Relaxed structures from a DFT study of the reaction Ge (second layer) + Si (top layer) → Ge (top layer) + Si (second layer) (direct exchange between the top two layers; the two bonded atoms swap places directly, with no adatom or vacancy to help) on H-covered Si(001)-2×1, strained by −1.5% in its plane

They can include metastable forms and reference structures, such as a clean host or a free molecule. Learned potentials proposed many of the starting structures, and made any amorphous part.

A slab (GeH48Si111), relaxed in r2SCAN+rVV10 with the first 64 atoms held:
160
Lattice="15.1441 0 0 0 15.1441 0 0 0 22.5" pbc="T T F"
H 1.893 0.771 6
H 5.679 0.771 6
H 9.465 0.771 6
H 13.251 0.771 6
H 1.893 3.015 6
H 5.679 3.015 6
H 9.465 3.015 6
H 13.251 3.015 6
H 1.893 4.557 6
H 5.679 4.557 6
H 9.465 4.557 6
H 13.251 4.557 6
H 1.893 6.801 6
H 5.679 6.801 6
H 9.465 6.801 6
H 13.251 6.801 6
H 1.893 8.343 6
H 5.679 8.343 6
H 9.465 8.343 6
H 13.251 8.343 6
H 1.893 10.587 6
H 5.679 10.587 6
H 9.465 10.587 6
H 13.251 10.587 6
H 1.893 12.129 6
H 5.679 12.129 6
H 9.465 12.129 6
H 13.251 12.129 6
H 1.893 14.373 6
H 5.679 14.373 6
H 9.465 14.373 6
H 13.251 14.373 6
Si 1.893 1.893 6.98
Si 5.679 1.893 6.98
Si 9.465 1.893 6.98
Si 13.251 1.893 6.98
Si 1.893 5.679 6.98
Si 5.679 5.679 6.98
Si 9.465 5.679 6.98
Si 13.251 5.679 6.98
Si 1.893 9.465 6.98
Si 5.679 9.465 6.98
Si 9.465 9.465 6.98
Si 13.251 9.465 6.98
Si 1.893 13.251 6.98
Si 5.679 13.251 6.98
Si 9.465 13.251 6.98
Si 13.251 13.251 6.98
Si 0 1.893 8.354
Si 3.786 1.893 8.354
Si 7.572 1.893 8.354
Si 11.358 1.893 8.354
Si 0 5.679 8.354
Si 3.786 5.679 8.354
Si 7.572 5.679 8.354
Si 11.358 5.679 8.354
Si 0 9.465 8.354
Si 3.786 9.465 8.354
Si 7.572 9.465 8.354
Si 11.358 9.465 8.354
Si 0 13.251 8.354
Si 3.786 13.251 8.354
Si 7.572 13.251 8.354
Si 11.358 13.251 8.354
Si 3.818 0 9.725
Si 7.54 0 9.725
Si 11.391 0 9.725
Si 15.112 0 9.726
Si 3.818 3.786 9.725
Si 7.541 3.786 9.726
Si 11.391 3.786 9.725
Si 15.112 3.786 9.725
Si 3.819 7.572 9.727
Si 7.539 7.572 9.726
Si 11.389 7.572 9.727
Si 15.111 7.572 9.726
Si 3.818 11.358 9.725
Si 7.541 11.358 9.726
Si 11.391 11.358 9.725
Si 15.112 11.358 9.725
Si 1.893 0 11.02
Si 9.466 0 11.018
Si 1.893 3.786 11.02
Si 9.466 3.787 11.021
Si 1.892 7.572 11.02
Si 9.463 7.572 11.024
Si 1.893 11.358 11.02
Si 9.467 11.358 11.02
Si 5.678 0 11.176
Si 13.251 0 11.177
Si 5.679 3.785 11.176
Si 13.252 3.785 11.176
Si 5.68 7.572 11.179
Si 13.25 7.572 11.178
Si 5.679 11.359 11.176
Si 13.252 11.359 11.176
Si 1.893 1.893 12.354
Si 9.465 1.892 12.353
Si 1.892 5.679 12.354
Si 9.463 5.678 12.358
Si 1.892 9.465 12.354
Si 9.464 9.466 12.358
Si 1.893 13.251 12.355
Si 9.466 13.252 12.354
Si 5.678 1.892 12.589
Si 13.251 1.893 12.59
Si 5.677 5.677 12.59
Si 13.251 5.677 12.589
Si 5.677 9.467 12.59
Si 13.251 9.467 12.589
Si 5.678 13.252 12.589
Si 13.251 13.251 12.59
Si 0.099 1.893 13.853
Si 3.686 1.893 13.853
Si 7.671 1.888 13.851
Si 11.259 1.893 13.852
Si 0.098 5.679 13.853
Si 3.685 5.679 13.853
Si 7.668 5.658 13.851
Si 11.261 5.676 13.855
Si 0.098 9.465 13.852
Si 3.685 9.465 13.854
Si 7.668 9.486 13.85
Si 11.261 9.468 13.855
Si 0.099 13.251 13.853
Si 3.686 13.251 13.853
Si 7.671 13.256 13.851
Si 11.259 13.252 13.852
Si 0.692 0 15.095
Si 3.093 0 15.095
Si 8.265 0 15.095
Si 10.666 0 15.095
Si 0.691 3.786 15.095
Si 3.093 3.786 15.095
Si 8.263 3.774 15.097
Si 10.665 3.783 15.097
Si 0.691 7.572 15.094
Si 3.092 7.572 15.095
Ge 8.261 7.572 15.132
Si 10.699 7.572 15.101
Si 0.692 11.358 15.095
Si 3.093 11.358 15.095
Si 8.262 11.37 15.096
Si 10.664 11.361 15.097
H 0.134 0 16.48
H 3.65 0.001 16.48
H 7.706 0 16.479
H 11.224 0.001 16.479
H 0.133 3.786 16.48
H 3.65 3.787 16.48
H 7.705 3.776 16.481
H 11.223 3.781 16.481
H 0.133 7.572 16.479
H 3.649 7.572 16.48
H 11.265 7.573 16.482
H 0.134 11.357 16.48
H 3.651 11.359 16.48
H 7.703 11.367 16.48
H 11.222 11.363 16.481
H 7.687 7.573 16.555

A slab (GeH48Si111), relaxed in r2SCAN+rVV10 with the first 64 atoms held:
160
Lattice="15.1441 0 0 0 15.1441 0 0 0 22.5" pbc="T T F"
H 1.893 0.771 6
H 5.679 0.771 6
H 9.465 0.771 6
H 13.251 0.771 6
H 1.893 3.015 6
H 5.679 3.015 6
H 9.465 3.015 6
H 13.251 3.015 6
H 1.893 4.557 6
H 5.679 4.557 6
H 9.465 4.557 6
H 13.251 4.557 6
H 1.893 6.801 6
H 5.679 6.801 6
H 9.465 6.801 6
H 13.251 6.801 6
H 1.893 8.343 6
H 5.679 8.343 6
H 9.465 8.343 6
H 13.251 8.343 6
H 1.893 10.587 6
H 5.679 10.587 6
H 9.465 10.587 6
H 13.251 10.587 6
H 1.893 12.129 6
H 5.679 12.129 6
H 9.465 12.129 6
H 13.251 12.129 6
H 1.893 14.373 6
H 5.679 14.373 6
H 9.465 14.373 6
H 13.251 14.373 6
Si 1.893 1.893 6.98
Si 5.679 1.893 6.98
Si 9.465 1.893 6.98
Si 13.251 1.893 6.98
Si 1.893 5.679 6.98
Si 5.679 5.679 6.98
Si 9.465 5.679 6.98
Si 13.251 5.679 6.98
Si 1.893 9.465 6.98
Si 5.679 9.465 6.98
Si 9.465 9.465 6.98
Si 13.251 9.465 6.98
Si 1.893 13.251 6.98
Si 5.679 13.251 6.98
Si 9.465 13.251 6.98
Si 13.251 13.251 6.98
Si 0 1.893 8.354
Si 3.786 1.893 8.354
Si 7.572 1.893 8.354
Si 11.358 1.893 8.354
Si 0 5.679 8.354
Si 3.786 5.679 8.354
Si 7.572 5.679 8.354
Si 11.358 5.679 8.354
Si 0 9.465 8.354
Si 3.786 9.465 8.354
Si 7.572 9.465 8.354
Si 11.358 9.465 8.354
Si 0 13.251 8.354
Si 3.786 13.251 8.354
Si 7.572 13.251 8.354
Si 11.358 13.251 8.354
Si 3.818 0 9.725
Si 7.541 0 9.726
Si 11.391 0 9.725
Si 15.112 0 9.725
Si 3.819 3.786 9.726
Si 7.54 3.786 9.726
Si 11.388 3.786 9.727
Si 15.111 3.786 9.726
Si 3.818 7.572 9.725
Si 7.541 7.572 9.726
Si 11.391 7.572 9.725
Si 15.112 7.572 9.725
Si 3.818 11.358 9.725
Si 7.54 11.358 9.726
Si 11.391 11.358 9.725
Si 15.112 11.358 9.726
Si 1.893 0 11.02
Si 9.467 0 11.02
Si 1.893 3.786 11.02
Si 9.463 3.786 11.024
Si 1.893 7.572 11.02
Si 9.467 7.572 11.021
Si 1.893 11.358 11.02
Si 9.466 11.358 11.018
Si 5.679 -0.001 11.176
Si 13.252 -0.001 11.176
Si 5.68 3.786 11.179
Si 13.25 3.786 11.178
Si 5.678 7.573 11.176
Si 13.252 7.573 11.176
Si 5.678 11.358 11.176
Si 13.251 11.358 11.177
Si 1.893 1.893 12.354
Si 9.464 1.892 12.358
Si 1.892 5.679 12.354
Si 9.464 5.68 12.358
Si 1.893 9.465 12.354
Si 9.465 9.466 12.353
Si 1.893 13.251 12.355
Si 9.466 13.25 12.354
Si 5.677 1.891 12.59
Si 13.251 1.891 12.589
Si 5.677 5.681 12.59
Si 13.251 5.681 12.589
Si 5.678 9.466 12.589
Si 13.251 9.465 12.59
Si 5.678 13.25 12.589
Si 13.251 13.251 12.59
Si 0.099 1.892 13.852
Si 3.685 1.893 13.854
Si 7.668 1.872 13.851
Si 11.261 1.89 13.855
Si 0.098 5.679 13.853
Si 3.685 5.679 13.853
Si 7.668 5.7 13.851
Si 11.261 5.682 13.855
Si 0.099 9.465 13.853
Si 3.686 9.465 13.853
Si 7.671 9.47 13.851
Si 11.259 9.466 13.853
Si 7.671 13.246 13.851
Si 0.099 13.251 13.853
Si 3.686 13.251 13.853
Si 11.259 13.251 13.852
Si 0.692 0 15.095
Si 3.093 0 15.096
Si 0.691 3.786 15.094
Si 3.092 3.786 15.095
Ge 8.261 3.786 15.132
Si 10.7 3.786 15.101
Si 0.691 7.572 15.095
Si 3.093 7.572 15.095
Si 8.263 7.584 15.097
Si 10.665 7.575 15.097
Si 0.692 11.358 15.095
Si 3.094 11.358 15.095
Si 8.265 11.358 15.094
Si 10.666 11.358 15.095
Si 8.263 15.133 15.096
Si 10.664 15.142 15.097
H 0.134 0 16.48
H 3.65 0.001 16.48
H 0.133 3.786 16.479
H 3.649 3.787 16.48
H 11.265 3.786 16.482
H 0.134 7.572 16.48
H 3.65 7.572 16.48
H 7.704 7.582 16.481
H 11.222 7.577 16.482
H 0.135 11.357 16.48
H 3.651 11.358 16.48
H 7.706 11.358 16.479
H 11.224 11.358 16.48
H 7.704 15.135 16.48
H 11.222 15.14 16.482
H 7.688 3.784 16.556

A slab (GeH48Si111), relaxed in r2SCAN+rVV10 with the first 64 atoms held:
160
Lattice="15.1441 0 0 0 15.1441 0 0 0 22.5" pbc="T T F"
H 1.893 0.771 6
H 5.679 0.771 6
H 9.465 0.771 6
H 13.251 0.771 6
H 1.893 3.015 6
H 5.679 3.015 6
H 9.465 3.015 6
H 13.251 3.015 6
H 1.893 4.557 6
H 5.679 4.557 6
H 9.465 4.557 6
H 13.251 4.557 6
H 1.893 6.801 6
H 5.679 6.801 6
H 9.465 6.801 6
H 13.251 6.801 6
H 1.893 8.343 6
H 5.679 8.343 6
H 9.465 8.343 6
H 13.251 8.343 6
H 1.893 10.587 6
H 5.679 10.587 6
H 9.465 10.587 6
H 13.251 10.587 6
H 1.893 12.129 6
H 5.679 12.129 6
H 9.465 12.129 6
H 13.251 12.129 6
H 1.893 14.373 6
H 5.679 14.373 6
H 9.465 14.373 6
H 13.251 14.373 6
Si 1.893 1.893 6.98
Si 5.679 1.893 6.98
Si 9.465 1.893 6.98
Si 13.251 1.893 6.98
Si 1.893 5.679 6.98
Si 5.679 5.679 6.98
Si 9.465 5.679 6.98
Si 13.251 5.679 6.98
Si 1.893 9.465 6.98
Si 5.679 9.465 6.98
Si 9.465 9.465 6.98
Si 13.251 9.465 6.98
Si 1.893 13.251 6.98
Si 5.679 13.251 6.98
Si 9.465 13.251 6.98
Si 13.251 13.251 6.98
Si 0 1.893 8.354
Si 3.786 1.893 8.354
Si 7.572 1.893 8.354
Si 11.358 1.893 8.354
Si 0 5.679 8.354
Si 3.786 5.679 8.354
Si 7.572 5.679 8.354
Si 11.358 5.679 8.354
Si 0 9.465 8.354
Si 3.786 9.465 8.354
Si 7.572 9.465 8.354
Si 11.358 9.465 8.354
Si 0 13.251 8.354
Si 3.786 13.251 8.354
Si 7.572 13.251 8.354
Si 11.358 13.251 8.354
Si 3.82 0 9.726
Si 7.54 0 9.726
Si 11.391 0 9.725
Si 15.113 0 9.725
Si 3.816 3.785 9.724
Si 7.54 3.787 9.727
Si 11.39 3.785 9.726
Si 15.11 3.786 9.725
Si 3.816 7.573 9.725
Si 7.54 7.572 9.727
Si 11.39 7.573 9.726
Si 15.11 7.572 9.725
Si 3.82 11.358 9.726
Si 7.54 11.358 9.726
Si 11.391 11.358 9.725
Si 15.113 11.358 9.725
Si 1.894 0 11.02
Si 9.466 0.001 11.02
Si 1.891 3.786 11.019
Si 9.466 3.786 11.022
Si 1.891 7.573 11.019
Si 9.466 7.572 11.022
Si 1.894 11.358 11.02
Si 9.466 11.357 11.02
Si 5.681 0.001 11.179
Si 13.253 -0.001 11.175
Si 5.676 3.783 11.175
Si 13.25 3.787 11.178
Si 5.676 7.575 11.176
Si 13.25 7.572 11.178
Si 5.681 11.357 11.179
Si 13.253 11.359 11.175
Si 1.894 1.893 12.354
Si 9.467 1.893 12.357
Si 1.883 5.679 12.353
Si 9.475 5.679 12.353
Si 1.894 9.465 12.354
Si 9.467 9.465 12.357
Si 1.895 13.251 12.355
Si 9.467 13.251 12.353
Si 5.681 1.894 12.594
Si 13.253 1.891 12.587
Si 5.65 5.679 12.578
Si 13.248 5.679 12.592
Si 5.681 9.464 12.594
Si 13.253 9.467 12.587
Si 5.68 13.251 12.591
Si 13.253 13.251 12.588
Si 0.1 1.892 13.852
Si 3.686 1.893 13.855
Si 7.675 1.886 13.858
Si 11.264 1.891 13.853
Si 0.094 5.679 13.855
Si 3.672 5.679 13.852
Ge 7.651 5.679 13.883
Si 11.259 5.679 13.857
Si 0.1 9.466 13.852
Si 3.686 9.465 13.855
Si 7.675 9.472 13.858
Si 11.264 9.468 13.853
Si 0.1 13.251 13.853
Si 3.688 13.251 13.854
Si 7.674 13.251 13.851
Si 11.261 13.251 13.851
Si 0.692 0 15.095
Si 3.094 0 15.096
Si 0.688 3.785 15.095
Si 3.089 3.786 15.096
Si 8.281 3.753 15.125
Si 10.68 3.78 15.101
Si 0.688 7.573 15.095
Si 3.089 7.573 15.096
Si 8.281 7.605 15.125
Si 10.679 7.578 15.101
Si 0.692 11.358 15.095
Si 3.094 11.358 15.096
Si 8.268 11.364 15.095
Si 10.67 11.36 15.095
Si 8.268 15.138 15.096
Si 10.67 15.142 15.095
H 0.135 0 16.48
H 3.651 0.001 16.481
H 7.732 3.745 16.512
H 0.129 3.784 16.479
H 3.648 3.79 16.48
H 11.251 3.781 16.48
H 0.13 7.574 16.48
H 3.648 7.569 16.48
H 7.731 7.612 16.512
H 11.25 7.578 16.48
H 0.135 11.358 16.48
H 3.651 11.358 16.481
H 7.711 11.364 16.48
H 11.228 11.361 16.479
H 7.711 15.138 16.481
H 11.228 15.142 16.479
